Relaxed structures: K3Au3As2

In K3Au3As2, one Au atom in 12 was replaced by Mg, Cd or Pb. All runs used one cell of 32 atoms, in which the atoms and the lattice relaxed.

Mg substituting for Au in K3Au3As2 (R-3m), 1 in 12, relaxed in r2SCAN:
{"group": "C2/m", "cell": {"a": 15.138, "b": 12.497, "c": 9.879, "beta": 108.71}, "sites": [["As", "4i", 0.0053, 0.5, 0.747], ["As", "4i", 0.0126, 0, 0.7468], ["As", "8j", 0.2498, 0.2456, 0.2459], ["Au", "2b", 0, 0.5, 0], ["Au", "4f", 0.25, 0.25, 0.5], ["Au", "8j", 0.1167, 0.1221, 0.2309], ["Au", "8j", 0.1234, 0.3736, 0.2534], ["K", "4h", 0, 0.2502, 0.5], ["K", "4i", 0.1651, 0, 0.577], ["K", "4i", 0.1666, 0.5, 0.5899], ["K", "4i", 0.2449, 0.5, 0.0144], ["K", "8j", 0.0888, 0.2585, 0.9107], ["Mg", "2a", 0, 0, 0]]}

Mg substituting for Au in K3Au3As2 (R-3m), 1 in 12, relaxed in PBEsol:
{"group": "C2/m", "cell": {"a": 15.124, "b": 12.241, "c": 9.784, "beta": 108.99}, "sites": [["As", "4i", 0.0066, 0, 0.7459], ["As", "4i", 0.0115, 0.5, 0.7433], ["As", "8j", 0.2487, 0.2464, 0.7551], ["Au", "2a", 0, 0, 0], ["Au", "4f", 0.25, 0.25, 0.5], ["Au", "8j", 0.1176, 0.3765, 0.2354], ["Au", "8j", 0.1235, 0.1257, 0.2522], ["K", "4h", 0, 0.2493, 0.5], ["K", "4i", 0.1656, 0.5, 0.5792], ["K", "4i", 0.166, 0, 0.5892], ["K", "4i", 0.2451, 0, 0.0125], ["K", "8j", 0.0888, 0.2419, 0.9108], ["Mg", "2b", 0, 0.5, 0]]}

Cd substituting for Au in K3Au3As2 (R-3m), 1 in 12, relaxed in r2SCAN:
{"group": "C2/m", "cell": {"a": 15.176, "b": 12.46, "c": 9.858, "beta": 107.81}, "sites": [["As", "4i", 0.0055, 0.5, 0.7467], ["As", "4i", 0.0077, 0, 0.7414], ["As", "8j", 0.2485, 0.2517, 0.754], ["Au", "2b", 0, 0.5, 0], ["Au", "4f", 0.25, 0.25, 0.5], ["Au", "8j", 0.1206, 0.1245, 0.2406], ["Au", "8j", 0.1234, 0.3743, 0.2519], ["Cd", "2a", 0, 0, 0], ["K", "4h", 0, 0.2519, 0.5], ["K", "4i", 0.1664, 0.5, 0.588], ["K", "4i", 0.1673, 0, 0.5825], ["K", "4i", 0.2453, 0.5, 0.0084], ["K", "8j", 0.0874, 0.2565, 0.912]]}

Cd substituting for Au in K3Au3As2 (R-3m), 1 in 12, relaxed in PBEsol:
{"group": "C2/m", "cell": {"a": 15.142, "b": 12.223, "c": 9.763, "beta": 108.24}, "sites": [["As", "4i", 0.0066, 0.5, 0.7455], ["As", "4i", 0.0074, 0, 0.7397], ["As", "8j", 0.247, 0.2512, 0.7551], ["Au", "2b", 0, 0.5, 0], ["Au", "4f", 0.25, 0.25, 0.5], ["Au", "8j", 0.1215, 0.1252, 0.2439], ["Au", "8j", 0.1237, 0.3749, 0.2511], ["Cd", "2a", 0, 0, 0], ["K", "4h", 0, 0.2524, 0.5], ["K", "4i", 0.1657, 0.5, 0.5874], ["K", "4i", 0.1671, 0, 0.584], ["K", "4i", 0.2454, 0.5, 0.0065], ["K", "8j", 0.0874, 0.2559, 0.912]]}

Pb substituting for Au in K3Au3As2 (R-3m), 1 in 12, spin-polarized, relaxed in r2SCAN:
{"group": "C2/m", "cell": {"a": 15.123, "b": 12.485, "c": 10.115, "beta": 109.47}, "sites": [["As", "4i", 0.0036, 0, 0.7057], ["As", "4i", 0.0084, 0.5, 0.7543], ["As", "8j", 0.2498, 0.2537, 0.75], ["Au", "2b", 0, 0.5, 0], ["Au", "4f", 0.25, 0.25, 0.5], ["Au", "8j", 0.1205, 0.125, 0.2631], ["Au", "8j", 0.1205, 0.3729, 0.2476], ["K", "4h", 0, 0.2337, 0.5], ["K", "4i", 0.1619, 0.5, 0.5843], ["K", "4i", 0.1748, 0, 0.5909], ["K", "4i", 0.244, 0.5, 0.0117], ["K", "8j", 0.0886, 0.2523, 0.9107], ["Pb", "2a", 0, 0, 0]]}

Pb substituting for Au in K3Au3As2 (R-3m), 1 in 12, spin-polarized, relaxed in PBEsol:
{"group": "C2/m", "cell": {"a": 15.096, "b": 12.258, "c": 9.998, "beta": 109.7}, "sites": [["As", "4i", 0.0033, 0.5, 0.7033], ["As", "4i", 0.0094, 0, 0.7528], ["As", "8j", 0.2491, 0.2466, 0.7516], ["Au", "2a", 0, 0, 0], ["Au", "4f", 0.25, 0.25, 0.5], ["Au", "8j", 0.1205, 0.1268, 0.2478], ["Au", "8j", 0.1208, 0.3745, 0.2638], ["K", "4h", 0, 0.2643, 0.5], ["K", "4i", 0.1621, 0, 0.5837], ["K", "4i", 0.1744, 0.5, 0.5929], ["K", "4i", 0.2441, 0, 0.0082], ["K", "8j", 0.0887, 0.2481, 0.9107], ["Pb", "2b", 0, 0.5, 0]]}
